Relaxed structures: amorphous Si59Al29Y12 oxynitride with 20% N

A learned potential made each cell by melting and quenching, and set its density. DFT then relaxed only the atoms.

A cell of the glass (Al9N10O39Si18Y3), relaxed in r2SCAN:
79
Lattice="10.0588 0 0 0 10.0588 0 0 0 10.0588" pbc="T T T"
O 9.949 6.382 0.152
O 5.374 7.124 0.401
Si 4.999 8.652 0.449
N 2.704 6.287 0.592
O 1.707 2.696 0.928
Al 6.01 0.964 1.034
O 4.409 2.203 0.991
Si 0.055 2.574 1.04
O 2.201 9.759 1.268
O 7.843 6.809 1.479
Si 3.07 2.787 1.82
O 9.579 3.914 1.793
O 9.619 1.321 1.923
N 4.739 9.446 2.039
Si 2.65 5.944 2.244
O 6.88 0.614 2.572
N 3.302 4.254 2.645
Si 3.13 9.986 2.599
O 1.247 6.234 2.937
O 3.051 1.572 2.961
Al 7.547 6.456 3.128
O 3.832 6.724 3.083
Al 8.474 1.191 3.228
Si 6.037 9.375 3.349
Si 9.396 3.889 3.402
O 6.363 5.163 3.445
Al 4.661 5.29 3.528
O 8.178 2.861 3.819
O 8.963 5.395 3.911
N 7.07 8.125 3.89
O 2.513 9.347 3.944
O 0.658 3.38 4.142
O 8.688 0.126 4.519
Al 0.478 6.294 4.485
O 5.186 10.016 4.548
Y 2.595 3.276 4.892
O 9.604 7.68 4.885
Si 8.343 8.685 5.002
Y 6.662 3.84 5.315
O 4.351 4.888 5.256
Si 2.414 9.661 5.556
N 1.741 5.577 5.744
O 5.783 2.038 5.949
Si 5.027 0.639 6.054
N 3.282 0.998 6.107
O 0.943 9.781 6.119
Al 3.458 6.208 6.221
O 3.168 8.337 6.299
O 7.18 5.453 6.534
O 8.061 8.803 6.623
O 1.803 3.268 7.13
Si 1.141 4.805 7.144
O 9.608 4.86 7.212
N 5.454 9.498 7.229
Al 2.673 1.789 7.737
O 7.727 3.26 7.733
Si 8.064 4.883 7.715
Si 4.247 8.373 7.665
N 4.281 6.692 7.79
Y 9.871 9.376 7.809
Al 7.06 9.282 8.18
O 8.156 0.682 8.349
O 1.659 5.643 8.418
O 4.145 2.266 8.482
O 1.716 0.63 8.764
Si 7.962 2.189 8.951
O 8.226 8.107 9.092
O 7.798 5.508 9.166
O 1.263 8.24 9.242
N 3.799 8.973 9.302
Al 4.291 6.075 9.548
O 9.427 2.536 9.626
Si 5.063 2.925 9.614
O 4.856 4.471 9.714
Si 1.371 6.589 9.704
Si 2.276 9.479 9.722
N 6.606 2.271 9.952
Si 8.373 6.766 10.043
O 6.257 9.598 10.013

A cell of the glass (Al8N10O39Si18Y4), relaxed in r2SCAN:
79
Lattice="10.0955 0 0 0 10.0955 0 0 0 10.0955" pbc="T T T"
N 7.511 4.263 0.124
O 2.664 5.76 0.101
Al 3.458 4.135 0.283
Si 0.794 9.693 0.442
Si 9.018 3.561 0.743
Si 2.942 7.337 0.737
O 5.07 4.746 0.775
Si 8.901 7.697 1.004
Si 7.286 1.073 1.085
O 8.653 2.022 1.089
N 9.897 6.355 1.1
O 6.07 2.215 1.221
O 1.43 0.825 1.264
Si 6.287 3.823 1.372
O 9.691 9.072 1.366
O 3.076 3.077 1.705
N 7.412 7.568 1.793
Al 2.645 1.37 2.349
O 2.929 7.301 2.34
O 7.211 0.183 2.424
O 9.179 4.2 2.391
Si 0.109 5.607 2.558
O 3.728 0.096 2.701
N 6.671 4.194 3.037
N 1.565 4.933 3.017
Si 7.113 8.738 2.972
Si 2.76 3.832 3.179
O 5.599 8.485 3.5
O 4.062 4.738 3.572
Al 2.048 6.6 3.693
O 0.189 6.845 3.678
Si 8.207 3.785 3.82
Si 4.52 9.585 3.96
N 2.62 2.36 4.086
O 8.459 2.262 4.216
Si 5.513 4.537 4.283
O 8.091 8.793 4.296
O 5.211 0.683 4.804
N 8.638 4.855 5.028
O 3.53 8.87 5.039
Al 4.259 2.058 5.178
O 5.847 5.83 5.203
O 5.383 3.333 5.322
O 2.392 6.647 5.391
Y 8.49 0.527 5.457
Y 8.945 7.155 5.595
Al 1.585 2.19 5.688
O 0.673 0.739 6.018
Si 3.223 7.763 6.171
O 0.619 3.456 6.289
Si 9.431 4.395 6.454
O 3.187 2.058 6.609
Si 5.921 6.357 6.732
O 7.153 7.323 6.929
O 4.49 7.118 7.001
O 9.466 8.894 7.002
O 9.908 5.801 7.161
O 7.314 0.287 7.327
O 2.384 8.527 7.37
Al 0.899 9.807 7.481
O 8.378 3.747 7.577
O 6.123 5.219 8.011
Si 3.411 1.668 8.221
O 6.255 2.526 8.407
N 4.609 0.459 8.472
O 2.167 0.642 8.477
Si 6.27 0.861 8.499
Si 7.069 3.914 8.5
Al 8.423 9.334 8.541
Al 3.321 9.19 8.911
O 3.387 3.049 9.043
O 10.05 9.997 9.109
Y 0.597 5.883 9.215
O 8.443 7.704 9.462
N 7.17 0.172 9.765
O 0.202 3.894 9.98
O 4.339 7.82 10.008
Y 6.305 6.813 10.087
N 1.942 8.489 10.078

A cell of the glass (Al9N9O40Si17Y4), relaxed in r2SCAN:
79
Lattice="10.068 0 0 0 10.068 0 0 0 10.068" pbc="T T T"
Si 6.553 0.894 0.061
N 4.378 7.513 0.171
Si 8.305 4.54 0.315
Si 3.037 8.656 0.397
Al 9.449 1.648 0.574
O 9.186 8.187 0.641
O 9.557 3.5 0.693
O 1.735 7.723 0.705
Si 5.925 7.965 0.816
O 6.216 9.53 0.8
Al 3.653 1.398 0.94
O 7.782 1.5 0.905
Y 1.649 4.175 1.151
O 7.257 4.975 1.525
Si 0.357 7.676 1.537
N 3.338 9.75 1.708
O 0.507 1.087 1.832
O 3.517 2.835 1.995
O 0.304 6.148 2.083
N 6.305 7.525 2.478
Si 6.436 5.733 2.763
O 0.313 8.675 2.855
Si 0.596 0.214 3.199
O 2.186 4.489 3.241
N 4.854 5.165 3.202
Si 3.76 3.822 3.283
Si 3.267 9.225 3.336
O 2.996 7.61 3.512
O 7.212 0.227 3.564
Si 6.422 8.861 3.656
O 4.815 9.33 4.047
O 7.46 5.605 4.053
N 2.039 0.139 4.19
Y 0.692 6.165 4.221
O 9.642 0.929 4.254
Al 3.989 6.394 4.397
Si 8.072 1.146 4.631
O 7.645 2.685 4.559
O 3.735 3.039 4.683
O 9.964 4.265 4.983
Al 8.182 4.241 5.127
O 6.964 8.359 5.077
Y 1.764 3.056 5.43
O 2.616 5.813 5.428
O 9.125 7.069 5.503
Al 7.196 6.676 5.587
O 5.126 6.975 5.613
Al 4.785 8.75 5.917
Si 1.861 9.837 5.973
O 3.044 8.774 6.122
O 7.988 0.811 6.279
N 7.388 5.109 6.583
N 0.385 9.31 6.626
O 5.276 0.072 6.749
Si 9.837 7.729 6.831
O 2.045 1.214 6.901
Si 2.275 5.785 7.034
Al 6.448 1.173 7.209
O 0.853 6.53 7.176
O 2.266 4.174 7.323
O 5.945 2.888 7.384
Si 6.65 4.339 7.837
Al 8.929 10.01 7.773
O 3.312 6.582 7.968
N 8.71 8.12 8.037
O 7.305 0.57 8.644
Y 4.007 3.114 8.601
O 5.332 5.117 8.581
Al 1.667 0.823 8.684
O 9.971 0.916 9.014
O 7.518 3.865 9.144
O 2.65 9.555 9.187
Si 4.142 6.097 9.268
Si 8.476 7.346 9.494
O 9.061 5.826 9.705
O 2.339 2.101 9.795
O 6.902 7.199 9.845
N 5.093 1.696 9.93
O 3.274 4.912 9.982

A cell of the glass (Al9N10O39Si18Y3), relaxed in r2SCAN:
79
Lattice="10.0588 0 0 0 10.0588 0 0 0 10.0588" pbc="T T T"
O 9.866 0.472 0.296
Si 1.38 0.6 0.624
O 4.821 8.498 0.822
N 2.09 9.099 0.849
O 4.158 1.834 0.994
O 0.876 6.652 1.035
O 7.925 7.266 1.227
Si 2.404 5.905 1.311
Si 3.549 8.781 1.758
N 1.611 1.621 1.938
N 2.161 4.419 1.994
Al 1.097 8.067 2.084
Al 0.711 3.221 2.291
O 9.212 3.925 2.308
Si 3.29 1.54 2.353
O 7.278 9.689 2.433
N 2.954 7.245 2.511
Al 8.135 8.173 2.662
O 3.707 10.055 2.742
O 7.64 2.135 3.099
N 9.882 8.543 3.165
Si 8.083 3.66 3.45
O 6.844 4.757 3.413
O 3.675 2.658 3.472
Si 2.656 3.926 3.544
Si 7.338 0.661 3.669
O 7.489 7.294 3.988
O 1.218 3.311 4.087
Si 3.33 6.773 4.231
O 5.944 0.81 4.424
O 2.954 5.199 4.401
Si 6.566 6.077 4.375
N 4.95 6.611 4.704
Si 9.859 9.251 4.689
O 8.434 0.059 4.806
N 8.663 3.714 5.059
N 1.093 0.149 5.23
N 2.244 7.59 5.246
O 3.952 9.457 5.235
Al 0.352 3.652 5.638
Si 5.148 0.358 5.743
Si 2.435 9.231 5.672
O 9.645 8.066 5.947
N 6.742 5.591 6.06
O 0.996 5.162 6.268
Si 5.067 5.97 6.341
Al 0.925 6.896 6.297
O 4.364 1.612 6.356
Si 7.638 4.148 6.35
O 4.237 4.571 6.715
O 6.136 9.62 6.724
O 1.172 2.657 6.918
Al 1.025 0.89 6.974
O 6.658 3.048 6.999
Al 4.958 2.997 7.125
Y 7.957 8.852 7.27
O 2.271 9.58 7.316
O 4.516 7 7.422
O 8.789 4.376 7.479
O 9.474 0.582 7.799
Y 2.287 4.455 7.977
O 1.494 6.937 8.033
O 4.033 2.902 8.653
Y 3.356 8.115 8.718
O 9.036 7.318 8.894
O 4.63 0.203 9.082
Si 8.828 4.202 9.067
O 6.604 7.834 9.063
Si 8.83 1.048 9.25
O 7.451 0.225 9.352
O 2.165 1.265 9.367
O 0.303 4.738 9.366
Al 0.451 6.52 9.37
Si 3.8 1.543 9.496
O 8.672 2.646 9.481
O 7.693 5.221 9.665
Si 7.713 6.868 9.784
Al 6.015 9.368 9.837
O 3.033 5.994 9.895

A cell of the glass (Al8N10O39Si18Y4), relaxed in r2SCAN:
79
Lattice="10.0955 0 0 0 10.0955 0 0 0 10.0955" pbc="T T T"
O 6.672 0.521 0.118
N 0.577 6.042 0.139
Si 2.538 0.199 0.246
O 3.562 1.519 0.514
O 6.592 3.608 0.626
N 8.419 7.708 0.643
O 3.542 9.06 0.599
Y 5.331 5.442 0.752
Al 2.141 5.314 0.906
O 9.367 2.521 1.043
O 1.217 0.309 1.134
O 3.476 4.095 1.168
Si 9.44 6.504 1.269
Al 8.062 3.583 1.61
Si 3.258 2.6 1.76
O 8.594 5.246 1.853
Y 7.386 9.375 1.913
Al 0.333 1.444 2.121
Si 3.899 8.604 2.132
N 5.33 7.718 2.297
N 1.79 2.499 2.597
O 2.533 7.856 2.582
O 4.587 2.379 2.692
N 1.802 5.314 2.771
O 9.037 0.596 2.894
O 10.059 7.215 2.861
O 3.959 9.972 3.014
O 7.853 3.147 3.364
Si 1.592 6.847 3.38
O 6.416 0.699 3.553
Si 4.826 1.077 3.635
Si 1.621 3.842 3.649
O 7.488 7.913 3.716
Si 5.875 7.415 3.922
Al 7.96 1.459 4.002
O 5.663 5.844 4.331
O 0.198 3.726 4.361
Al 9.031 7.527 4.401
Al 8.674 4.18 4.573
O 2.768 3.746 4.804
O 1.719 7.111 4.979
O 4.264 1.454 5.095
O 8.797 5.939 5.16
O 5.322 8.286 5.165
O 8.465 1.419 5.63
O 9.831 8.521 5.569
Si 3.636 2.804 5.786
Al 5.323 5.377 6.014
O 4.881 3.715 6.234
Si 1.189 8.152 6.177
N 7.975 3.896 6.279
O 2.223 9.416 6.367
Si 8.164 5.504 6.689
O 6.728 6.22 6.794
Si 8.496 2.409 6.904
N 2.646 2.161 7.074
O 4.137 6.238 7.164
Y 5.335 8.259 7.274
Si 2.864 0.443 7.414
O 1.121 7.383 7.627
O 4.437 0.172 7.74
N 9.906 2.627 7.805
O 7.366 1.669 8.005
Si 1.453 3.108 7.994
N 1.831 4.828 7.999
O 9.136 5.903 7.954
N 7.352 8.87 8.254
Si 3.477 5.343 8.387
Si 0.638 6.057 8.481
O 2.076 0.122 8.803
O 4.577 4.226 8.848
Si 7.71 0.282 8.935
Y 5.428 2.26 9.26
O 6.215 6.736 9.354
Si 7.516 7.644 9.354
O 9.206 0.409 9.45
Al 9.994 1.955 9.545
O 1.506 2.7 9.587
O 3.319 6.161 9.836

A cell of the glass (Al9N10O39Si18Y3), relaxed in r2SCAN:
79
Lattice="10.0588 0 0 0 10.0588 0 0 0 10.0588" pbc="T T T"
O 6.171 6.9 0.039
Y 8.725 0.803 0.095
Si 3.054 3.418 0.182
Al 7.684 7.794 0.156
Al 0.111 6.487 0.334
Si 4.735 7.703 0.267
Al 3.397 0.385 0.351
N 4.889 9.383 0.531
O 6.689 1.492 0.806
N 0.084 4.79 0.862
Si 6.071 0.117 1.449
O 7.414 4.57 1.423
O 9.131 7.457 1.398
O 3.545 3.865 1.623
O 3.866 7.134 1.561
O 2.327 0.332 1.721
N 7.347 9.097 1.678
Y 5.625 3.232 1.971
O 9.844 9.814 2.145
Al 8.974 4.504 2.302
Si 8.715 8.624 2.521
O 5.271 0.921 2.705
Si 1.235 0.194 2.867
O 8.924 2.853 2.88
Si 4.075 7.225 3.176
O 5.396 6.331 3.401
O 9.123 5.638 3.649
O 0.998 1.579 3.66
N 4.066 8.813 3.85
O 5.895 3.838 4.038
O 1.418 9.085 3.987
Si 4.884 0.221 4.162
Si 9.596 2.151 4.156
N 8.507 8.207 4.19
N 2.817 6.704 4.347
O 8.724 0.839 4.57
Si 5.833 5.313 4.579
O 6.337 9.914 4.738
Si 8.56 6.558 4.824
Si 2.664 8.415 4.786
Si 7.887 9.617 5.048
O 4.027 1.263 5.051
O 7.087 6.004 5.314
O 9.788 3.137 5.402
O 2.483 4.036 5.595
Si 3.037 5.603 5.627
O 4.691 5.441 5.818
Al 3.458 2.485 6.152
O 9.287 6.428 6.316
O 2.765 8.717 6.327
Al 0.895 3.572 6.559
O 7.944 9.384 6.631
O 1.878 2.116 7.027
O 2.494 6.08 7.08
O 4.607 3.058 7.338
O 5.412 9.156 7.427
Si 9.069 5.737 7.782
Al 3.706 8.94 7.78
Si 6.847 9.748 7.781
N 0.238 4.544 8.025
O 6.707 1.264 8.139
O 7.603 5.029 8.135
Y 5.368 5.321 8.055
Si 1.589 1.276 8.482
O 0.097 0.743 8.595
N 2.812 0.166 8.719
Al 5.401 2.259 8.7
Si 2.665 6.267 8.714
N 3.997 7.309 8.803
O 8.962 6.808 9.074
O 7.624 9.161 9.105
O 3.277 4.777 9.217
O 5.925 3.754 9.51
O 8.844 2.936 9.638
Si 0.248 3.743 9.601
O 1.518 6.927 9.559
N 1.6 2.667 9.681
Al 7.592 4.168 9.788
O 4.122 2.087 10.013
